Relaxed structures: Pnma IrSi(011) on Pmn21 Ag3PSe4(110)

2 cells of IrSi(011) on 1 of Ag3PSe4(110), with [01-1] along [001]; the film is strained by −3.1% and −3.1% in the plane and +4.0% along its normal. The learned potential PET-MAD placed the film on the substrate, for up to three pairs of terminations. DFT then relaxed up to 6 Å on each side of the interface, with the rest of the substrate held and the rest of the film rigid, and the same atoms of each slab alone.

The interface (30 Ag, 32 Ir, 10 P, 40 Se and 32 Si atoms), relaxed in r2SCAN+rVV10:
144
Lattice="6.8173 0 0 0 10.7194 0 0 0 51.2" pbc="T T F"
Se 0.466 5.768 6.768
Se 3.986 8.657 7.279
Ag 2.898 6.308 7.519
Se 0.541 2.453 7.833
Ag 6.375 7.875 7.939
Se 4.332 4.181 8.116
P 6.553 4.445 8.373
Ag 2.72 2.291 9.194
P 3.303 9.135 9.315
Se 1.1 9.395 9.354
Se 4.274 0.363 9.855
Ag 0.044 1.088 9.925
Ag 3.007 5.153 10.216
Se 0.383 5.078 10.439
Se 4.007 7.588 10.772
Ag 6.678 7.699 10.96
Ag 3.405 1.378 12.121
Se 0.72 1.128 12.4
Ag 6.419 3.468 12.497
Se 3.877 3.959 12.497
Ag 3.01 8.347 13.032
Se 0.468 8.399 13.519
Se 4.384 10.469 13.932
P 6.604 10.498 13.9
Se 0.975 4.589 14.511
P 3.195 4.56 14.544
Se 3.877 6.659 14.925
Ag 6.419 6.711 15.412
Se 0.468 0.381 15.947
Ag 3.01 0.871 15.947
Se 4.129 3.212 16.044
Ag 6.814 2.961 16.323
Ag 3.405 7.307 17.45
Se 0.72 7.057 17.729
Ag 6.419 9.397 17.826
Se 3.877 9.887 17.826
Ag 3.01 3.557 18.361
Se 0.468 3.609 18.848
P 6.604 5.708 19.23
Se 4.384 5.679 19.262
Se 0.975 10.518 19.84
P 3.195 10.489 19.873
Se 3.877 1.869 20.254
Ag 6.419 1.921 20.741
Se 0.468 6.31 21.276
Ag 3.01 6.8 21.276
Se 4.129 9.14 21.373
Ag 6.814 8.89 21.652
Ag 3.405 2.517 22.779
Se 0.72 2.266 23.058
Ag 6.419 4.607 23.156
Se 3.877 5.097 23.156
Ag 3.01 9.486 23.69
Se 0.468 9.538 24.178
Se 4.384 0.888 24.591
P 6.604 0.917 24.559
Se 0.975 5.728 25.17
P 3.195 5.699 25.202
Se 3.877 7.798 25.583
Ag 6.419 7.85 26.071
Se 0.468 1.519 26.605
Ag 3.01 2.01 26.605
Se 4.129 4.35 26.703
Ag 6.814 4.099 26.982
Ag 3.554 8.412 28.13
Se 3.974 0.284 28.33
Se 0.85 8.152 28.314
Ag 6.577 10.537 28.645
Ag 3.169 4.484 29.172
Se 0.582 4.539 29.541
P 6.817 6.667 29.745
Se 4.594 6.731 29.845
P 3.389 1.032 30.35
Se 1.147 1.191 30.539
Se 4.311 2.896 30.956
Se 1.165 7.395 31.606
Se 4.423 10.12 31.592
Ag 3.881 7.499 32.236
Ag 0.409 9.841 32.175
Ag 0.242 3.381 32.304
Si 0.725 6.378 33.712
Si 4.149 0.144 33.784
Si 0.748 1.029 33.814
Si 4.138 5.482 33.765
Ir 5.543 1.968 34.511
Ir 2.122 4.544 34.461
Ir 5.55 7.31 34.573
Ir 2.143 9.906 34.58
Ir 6.116 4.628 34.655
Ir 2.704 7.229 34.749
Ir 2.709 1.857 34.779
Ir 6.128 10.005 34.791
Si 4.109 3.654 35.547
Si 0.707 2.9 35.594
Si 0.699 8.201 35.581
Si 4.115 9.002 35.581
Si 2.511 0.199 36.64
Si 5.918 0.949 36.611
Si 2.497 5.552 36.577
Si 5.919 6.297 36.623
Ir 3.958 1.925 37.501
Ir 0.531 4.584 37.492
Ir 3.946 7.276 37.496
Ir 0.545 9.941 37.518
Ir 4.413 4.591 37.73
Ir 1.019 1.909 37.752
Ir 1.021 7.263 37.763
Ir 4.437 9.956 37.759
Si 5.856 8.212 38.649
Si 5.853 2.863 38.651
Si 2.446 3.653 38.651
Si 2.455 9.003 38.654
Si 0.853 0.196 39.668
Si 4.262 0.952 39.669
Si 0.853 5.556 39.668
Si 4.262 6.312 39.669
Ir 2.294 1.924 40.536
Ir 5.702 4.583 40.531
Ir 2.294 7.284 40.536
Ir 5.702 9.943 40.531
Ir 6.155 1.901 40.803
Ir 2.747 4.609 40.804
Ir 6.155 7.261 40.803
Ir 2.747 9.969 40.804
Si 4.204 2.921 41.701
Si 0.796 3.587 41.697
Si 4.204 8.28 41.701
Si 0.796 8.947 41.697
Si 6.006 0.196 42.708
Si 2.6 0.952 42.711
Si 6.006 5.555 42.708
Si 2.6 6.312 42.711
Ir 0.597 1.966 43.57
Ir 4.004 4.54 43.572
Ir 0.597 7.326 43.57
Ir 4.004 9.9 43.572
Ir 4.577 1.872 43.764
Ir 1.166 4.636 43.76
Ir 4.577 7.231 43.764
Ir 1.166 9.996 43.76
Si 2.57 2.809 44.481
Si 5.98 3.697 44.478
Si 2.57 8.169 44.481
Si 5.98 9.056 44.478

The strained slab of Pnma IrSi(011) alone (32 Ir and 32 Si atoms), relaxed in r2SCAN+rVV10:
64
Lattice="6.8173 0 0 0 10.7194 0 0 0 24" pbc="T T F"
Si 4.266 0.149 6.685
Si 0.858 1.006 6.685
Si 4.266 5.509 6.685
Si 0.858 6.365 6.685
Ir 5.67 1.986 7.324
Ir 2.261 4.529 7.322
Ir 5.67 7.345 7.323
Ir 2.261 9.889 7.322
Ir 2.823 1.854 7.592
Ir 6.232 4.662 7.596
Ir 2.823 7.213 7.593
Ir 6.232 10.021 7.595
Si 0.815 2.895 8.418
Si 4.223 3.619 8.417
Si 0.815 8.255 8.418
Si 4.223 8.979 8.418
Si 2.541 0.185 9.434
Si 5.95 0.971 9.436
Si 2.541 5.544 9.434
Si 5.95 6.331 9.436
Ir 3.978 1.915 10.349
Ir 0.57 4.6 10.349
Ir 3.978 7.275 10.349
Ir 0.57 9.96 10.349
Ir 1.043 1.922 10.594
Ir 4.451 4.593 10.591
Ir 1.043 7.282 10.593
Ir 4.451 9.953 10.592
Si 5.889 2.868 11.493
Si 2.481 3.648 11.495
Si 5.889 8.227 11.493
Si 2.481 9.008 11.495
Si 0.902 0.201 12.508
Si 4.311 0.957 12.509
Si 0.902 5.56 12.508
Si 4.311 6.316 12.509
Ir 2.343 1.929 13.377
Ir 5.751 4.587 13.371
Ir 2.343 7.288 13.377
Ir 5.751 9.947 13.371
Ir 6.204 1.906 13.643
Ir 2.796 4.613 13.645
Ir 6.204 7.265 13.643
Ir 2.796 9.973 13.645
Si 4.253 2.925 14.541
Si 0.845 3.591 14.537
Si 4.253 8.285 14.541
Si 0.845 8.951 14.537
Si 6.055 0.2 15.548
Si 6.055 5.56 15.548
Si 2.648 0.956 15.552
Si 2.648 6.316 15.552
Ir 0.646 1.97 16.41
Ir 4.053 4.544 16.413
Ir 0.646 7.33 16.41
Ir 4.053 9.904 16.413
Ir 4.626 1.876 16.604
Ir 1.215 4.641 16.6
Ir 4.626 7.236 16.604
Ir 1.215 10 16.6
Si 2.618 2.814 17.322
Si 6.029 3.701 17.319
Si 2.618 8.173 17.322
Si 6.029 9.061 17.319
